Relaxed structures: P-3m1 Sb2Te(0001) on P63/m Si3N4(10-10)

4 cells of Sb2Te(0001) on 3 of Si3N4(10-10), with [1-100] along [1-210]; the film is strained by +1.6% and +0.9% in the plane and −1.7% along its normal. The learned potential PET-MAD placed the film on the substrate, for up to three pairs of terminations. DFT then relaxed up to 6 Å on each side of the interface, with the rest of the substrate held and the rest of the film rigid, and the same atoms of each slab alone.

The interface (72 N, 24 Sb, 54 Si and 12 Te atoms), relaxed in r2SCAN+rVV10:
162
Lattice="0 7.5971 0 -8.7082 0 0 0 0 48" pbc="T T F"
N -6.529 3.792 6.591
N -3.626 3.792 6.591
N -0.723 3.792 6.591
N -6.533 6.566 6.709
N -3.63 6.566 6.709
N -0.727 6.566 6.709
Si -7.984 7.366 6.771
Si -5.082 7.366 6.771
Si -2.179 7.366 6.771
N -7.983 1.39 6.893
N -5.08 1.39 6.893
N -2.178 1.39 6.893
Si -6.531 2.332 7.297
Si -3.629 2.332 7.297
Si -0.726 2.332 7.297
Si -6.53 5.009 7.665
Si -3.628 5.009 7.665
Si -0.725 5.009 7.665
N -7.982 5.274 8.62
N -5.079 5.274 8.62
N -2.177 5.274 8.62
N -6.531 2.349 9.054
N -3.628 2.349 9.054
N -0.725 2.349 9.054
Si -7.982 2.409 9.996
Si -5.079 2.409 9.996
Si -2.177 2.409 9.996
Si -7.984 5.399 10.357
Si -5.081 5.399 10.357
Si -2.179 5.399 10.357
N -6.533 6.233 10.799
N -3.63 6.233 10.799
N -0.728 6.233 10.799
N -7.983 1.015 11.015
N -5.08 1.015 11.015
N -2.177 1.015 11.015
N -7.983 3.803 11.021
N -5.08 3.803 11.021
N -2.177 3.803 11.021
Si -6.531 0.215 11.508
Si -3.628 0.215 11.508
Si -0.726 0.215 11.508
Si -7.982 3.583 12.743
Si -5.08 3.583 12.743
Si -2.177 3.583 12.743
N -6.531 0 13.222
N -3.628 0 13.222
N -0.726 0 13.222
N -6.531 2.776 13.242
N -3.628 2.776 13.242
N -0.726 2.776 13.242
N -7.982 5.169 13.444
N -5.08 5.169 13.444
N -2.177 5.169 13.444
Si -6.531 6.005 13.893
Si -3.628 6.005 13.893
Si -0.726 6.005 13.893
Si -6.531 1.377 14.265
Si -3.628 1.377 14.265
Si -0.726 1.377 14.265
N -7.982 1.406 15.214
N -5.08 1.406 15.214
N -2.177 1.406 15.214
N -6.531 6.191 15.616
N -3.628 6.191 15.616
N -0.726 6.191 15.616
Si -7.982 6.22 16.564
Si -5.08 6.22 16.564
Si -2.177 6.22 16.564
Si -7.982 1.592 16.937
Si -5.08 1.592 16.937
Si -2.177 1.592 16.937
N -6.531 2.428 17.387
N -3.628 2.428 17.387
N -0.726 2.428 17.387
N -7.982 0 17.608
N -5.08 0 17.608
N -2.177 0 17.608
N -7.982 4.821 17.587
N -5.08 4.821 17.587
N -2.177 4.821 17.587
Si -6.531 4.014 18.087
Si -3.628 4.014 18.087
Si -0.726 4.014 18.087
Si -7.982 7.382 19.323
Si -5.08 7.382 19.323
Si -2.177 7.382 19.323
N -6.53 3.805 19.798
N -3.63 3.804 19.803
N -0.726 3.798 19.809
N -6.53 6.578 19.828
N -3.629 6.576 19.828
N -0.727 6.576 19.823
N -7.988 1.373 20.009
N -5.075 1.375 20.014
N -2.177 1.371 20.014
Si -6.534 2.206 20.454
Si -3.622 2.21 20.469
Si -0.73 2.201 20.476
Si -6.53 5.176 20.854
Si -3.629 5.178 20.856
Si -0.726 5.181 20.851
N -7.983 5.218 21.801
N -5.08 5.209 21.814
N -2.176 5.207 21.803
N -0.739 2.333 22.211
N -6.542 2.38 22.164
N -3.602 2.397 22.193
Si -7.984 2.395 23.128
Si -5.077 2.43 23.1
Si -2.176 2.403 23.19
Si -7.982 5.318 23.538
Si -2.173 5.31 23.54
Si -5.084 5.3 23.561
N -5.07 0.94 23.962
N -6.535 6.147 24.046
N -3.621 6.138 24.024
N -0.728 6.157 23.987
N -7.958 0.951 24.131
N -2.18 0.965 24.239
N -7.958 3.739 24.181
N -5.136 3.727 24.22
N -2.164 3.753 24.214
Si -0.696 0.142 24.64
Si -6.474 0.178 24.634
Si -3.677 0.158 24.604
Sb -6.623 3.339 25.761
Sb -2.498 3.491 26.347
Sb -4.912 7.512 26.934
Sb -0.25 7.385 27.156
Sb -6.751 5.213 27.914
Sb -0.275 2.532 28.056
Sb -2.504 5.872 28.076
Sb -4.782 2.509 28.301
Sb -6.83 1.18 30.398
Sb -2.518 1.168 30.366
Sb -0.383 4.914 30.429
Sb -4.688 4.906 30.512
Sb -6.872 3.634 31.949
Sb -2.518 3.634 31.949
Sb -4.695 7.433 31.949
Sb -0.341 7.433 31.949
Te -4.695 2.375 34.436
Te -0.341 2.375 34.436
Te -6.872 6.173 34.436
Te -2.518 6.173 34.436
Sb -6.872 1.107 36.1
Sb -2.518 1.107 36.1
Sb -4.695 4.906 36.1
Sb -0.341 4.906 36.1
Te -6.872 3.627 37.993
Te -2.517 3.627 37.993
Te -4.695 7.426 37.993
Te -0.34 7.426 37.993
Sb -4.691 2.35 39.933
Sb -0.337 2.35 39.933
Sb -6.868 6.149 39.933
Sb -2.514 6.149 39.933
Te -6.871 1.083 41.586
Te -2.517 1.083 41.586
Te -4.694 4.881 41.586
Te -0.34 4.881 41.586

The strained slab of P-3m1 Sb2Te(0001) alone (24 Sb and 12 Te atoms), relaxed in r2SCAN+rVV10:
36
Lattice="0 7.5971 0 -8.7082 0 0 0 0 28" pbc="T T F"
Sb -6.943 3.607 6.506
Sb -2.589 3.608 6.506
Sb -4.766 7.406 6.51
Sb -0.412 7.408 6.508
Sb -4.766 2.348 8.015
Sb -0.412 2.349 8.015
Sb -6.944 6.145 8.016
Sb -2.588 6.145 8.017
Sb -6.944 1.045 10.31
Sb -2.589 1.046 10.311
Sb -4.767 4.844 10.311
Sb -0.412 4.844 10.312
Sb -6.944 3.581 11.812
Sb -2.59 3.581 11.812
Sb -4.767 7.38 11.812
Sb -0.413 7.38 11.812
Te -4.767 2.321 14.3
Te -0.413 2.321 14.3
Te -6.944 6.12 14.3
Te -2.59 6.12 14.3
Sb -6.944 1.054 15.963
Sb -2.59 1.054 15.963
Sb -4.767 4.852 15.963
Sb -0.413 4.852 15.963
Te -6.943 3.574 17.856
Te -2.589 3.574 17.856
Te -4.766 7.372 17.856
Te -0.412 7.372 17.856
Sb -4.763 2.297 19.797
Sb -0.409 2.297 19.797
Sb -6.94 6.095 19.797
Sb -2.586 6.095 19.797
Te -6.943 1.03 21.45
Te -2.589 1.03 21.45
Te -4.766 4.828 21.45
Te -0.412 4.828 21.45

The interface (72 N, 24 Sb, 54 Si and 12 Te atoms), relaxed in r2SCAN+rVV10:
162
Lattice="0 7.5971 0 -8.7082 0 0 0 0 50.4" pbc="T T F"
N -6.529 3.792 7.574
N -3.626 3.792 7.574
N -0.723 3.792 7.574
N -6.533 6.566 7.692
N -3.63 6.566 7.692
N -0.727 6.566 7.692
Si -7.984 7.366 7.753
Si -5.082 7.366 7.753
Si -2.179 7.366 7.753
N -7.983 1.39 7.875
N -5.08 1.39 7.875
N -2.178 1.39 7.875
Si -6.531 2.332 8.28
Si -3.629 2.332 8.28
Si -0.726 2.332 8.28
Si -6.53 5.009 8.648
Si -3.628 5.009 8.648
Si -0.725 5.009 8.648
N -7.982 5.274 9.603
N -5.079 5.274 9.603
N -2.177 5.274 9.603
N -6.531 2.349 10.037
N -3.628 2.349 10.037
N -0.725 2.349 10.037
Si -7.982 2.409 10.979
Si -5.079 2.409 10.979
Si -2.177 2.409 10.979
Si -7.984 5.399 11.339
Si -5.081 5.399 11.339
Si -2.179 5.399 11.339
N -6.533 6.233 11.782
N -3.63 6.233 11.782
N -0.728 6.233 11.782
N -7.983 1.015 11.998
N -5.08 1.015 11.998
N -2.177 1.015 11.998
N -7.983 3.803 12.004
N -5.08 3.803 12.004
N -2.177 3.803 12.004
Si -6.531 0.215 12.49
Si -3.628 0.215 12.49
Si -0.726 0.215 12.49
Si -7.982 3.583 13.726
Si -5.08 3.583 13.726
Si -2.177 3.583 13.726
N -6.531 0 14.205
N -3.628 0 14.205
N -0.726 0 14.205
N -6.531 2.776 14.225
N -3.628 2.776 14.225
N -0.726 2.776 14.225
N -7.982 5.169 14.426
N -5.08 5.169 14.426
N -2.177 5.169 14.426
Si -6.531 6.005 14.876
Si -3.628 6.005 14.876
Si -0.726 6.005 14.876
Si -6.531 1.377 15.248
Si -3.628 1.377 15.248
Si -0.726 1.377 15.248
N -7.982 1.406 16.197
N -5.08 1.406 16.197
N -2.177 1.406 16.197
N -6.531 6.191 16.599
N -3.628 6.191 16.599
N -0.726 6.191 16.599
Si -7.982 6.22 17.547
Si -5.08 6.22 17.547
Si -2.177 6.22 17.547
Si -7.982 1.592 17.92
Si -5.08 1.592 17.92
Si -2.177 1.592 17.92
N -6.531 2.428 18.369
N -3.628 2.428 18.369
N -0.726 2.428 18.369
N -7.982 0 18.591
N -5.08 0 18.591
N -2.177 0 18.591
N -7.982 4.821 18.57
N -5.08 4.821 18.57
N -2.177 4.821 18.57
Si -6.531 4.014 19.07
Si -3.628 4.014 19.07
Si -0.726 4.014 19.07
Si -7.982 7.382 20.305
Si -5.08 7.382 20.305
Si -2.177 7.382 20.305
N -6.532 3.802 20.796
N -3.627 3.813 20.785
N -0.724 3.811 20.784
N -6.534 6.578 20.805
N -3.624 6.58 20.811
N -0.726 6.579 20.826
N -7.977 1.38 20.966
N -5.08 1.378 20.972
N -2.179 1.383 20.974
Si -3.637 2.212 21.431
Si -0.718 2.205 21.413
Si -6.526 2.198 21.451
Si -6.519 5.187 21.843
Si -3.64 5.186 21.847
Si -0.722 5.175 21.849
N -7.973 5.205 22.806
N -2.179 5.195 22.808
N -5.082 5.254 22.791
N -3.655 2.379 23.145
N -0.702 2.358 23.129
N -6.523 2.283 23.181
Si -2.188 2.372 24.019
Si -7.97 2.33 24.088
Si -5.076 2.417 24.185
Si -7.957 5.301 24.541
Si -2.196 5.285 24.544
Si -5.086 5.234 24.563
N -2.177 0.872 24.841
N -6.53 6.129 25.043
N -3.634 6.106 25.031
N -8.014 0.893 25.116
N -0.721 6.084 25.052
N -5.058 0.916 25.157
N -8.023 3.687 25.168
N -5.104 3.716 25.171
N -2.127 3.676 25.173
Si -3.577 0.137 25.535
Si -0.8 0.124 25.535
Si -6.524 0.136 25.627
Te -0.698 3.292 26.591
Te -2.309 0.1 27.813
Te -4.609 4.077 28.05
Te -6.839 0.188 28.158
Sb -0.228 4.918 28.859
Sb -6.784 2.913 29.722
Sb -4.664 6.395 29.802
Sb -2.371 3.054 29.914
Te -6.847 5.373 31.526
Te -0.261 1.568 31.726
Te -2.464 5.346 31.676
Te -4.618 1.509 31.761
Sb -6.804 0.276 33.616
Sb -2.45 0.276 33.616
Sb -4.627 4.074 33.616
Sb -0.273 4.074 33.616
Te -6.803 2.807 35.279
Te -2.449 2.807 35.279
Te -4.626 6.606 35.279
Te -0.272 6.606 35.279
Sb -4.627 1.549 37.767
Sb -0.273 1.549 37.767
Sb -6.804 5.347 37.767
Sb -2.45 5.347 37.767
Sb -6.8 0.276 39.252
Sb -2.446 0.276 39.252
Sb -4.623 4.075 39.252
Sb -0.269 4.075 39.252
Sb -6.798 2.801 41.545
Sb -2.444 2.801 41.545
Sb -4.621 6.599 41.545
Sb -0.267 6.599 41.545
Sb -4.623 1.532 43.03
Sb -0.269 1.532 43.03
Sb -6.8 5.331 43.03
Sb -2.446 5.331 43.03

The strained slab of P-3m1 Sb2Te(0001) alone (24 Sb and 12 Te atoms), relaxed in r2SCAN+rVV10:
36
Lattice="0 7.5971 0 -8.7082 0 0 0 0 28" pbc="T T F"
Te -6.8 0.151 6.512
Te -2.446 0.151 6.511
Te -4.623 3.949 6.512
Te -0.269 3.949 6.512
Sb -6.8 2.679 8.168
Sb -2.446 2.679 8.168
Sb -4.623 6.478 8.168
Sb -0.269 6.478 8.168
Te -4.624 1.409 10.098
Te -0.27 1.409 10.098
Te -6.801 5.207 10.098
Te -2.446 5.207 10.098
Sb -6.802 0.13 12.038
Sb -2.448 0.13 12.038
Sb -4.625 3.929 12.038
Sb -0.271 3.929 12.038
Te -6.801 2.662 13.701
Te -2.447 2.662 13.701
Te -4.624 6.46 13.701
Te -0.27 6.46 13.701
Sb -4.625 1.403 16.189
Sb -0.27 1.403 16.189
Sb -6.802 5.202 16.189
Sb -2.447 5.202 16.189
Sb -6.798 0.131 17.674
Sb -2.444 0.131 17.674
Sb -4.621 3.929 17.674
Sb -0.267 3.929 17.674
Sb -6.796 2.655 19.967
Sb -2.442 2.655 19.967
Sb -4.619 6.454 19.967
Sb -0.265 6.454 19.967
Sb -4.621 1.387 21.453
Sb -0.267 1.387 21.453
Sb -6.798 5.185 21.453
Sb -2.444 5.185 21.453
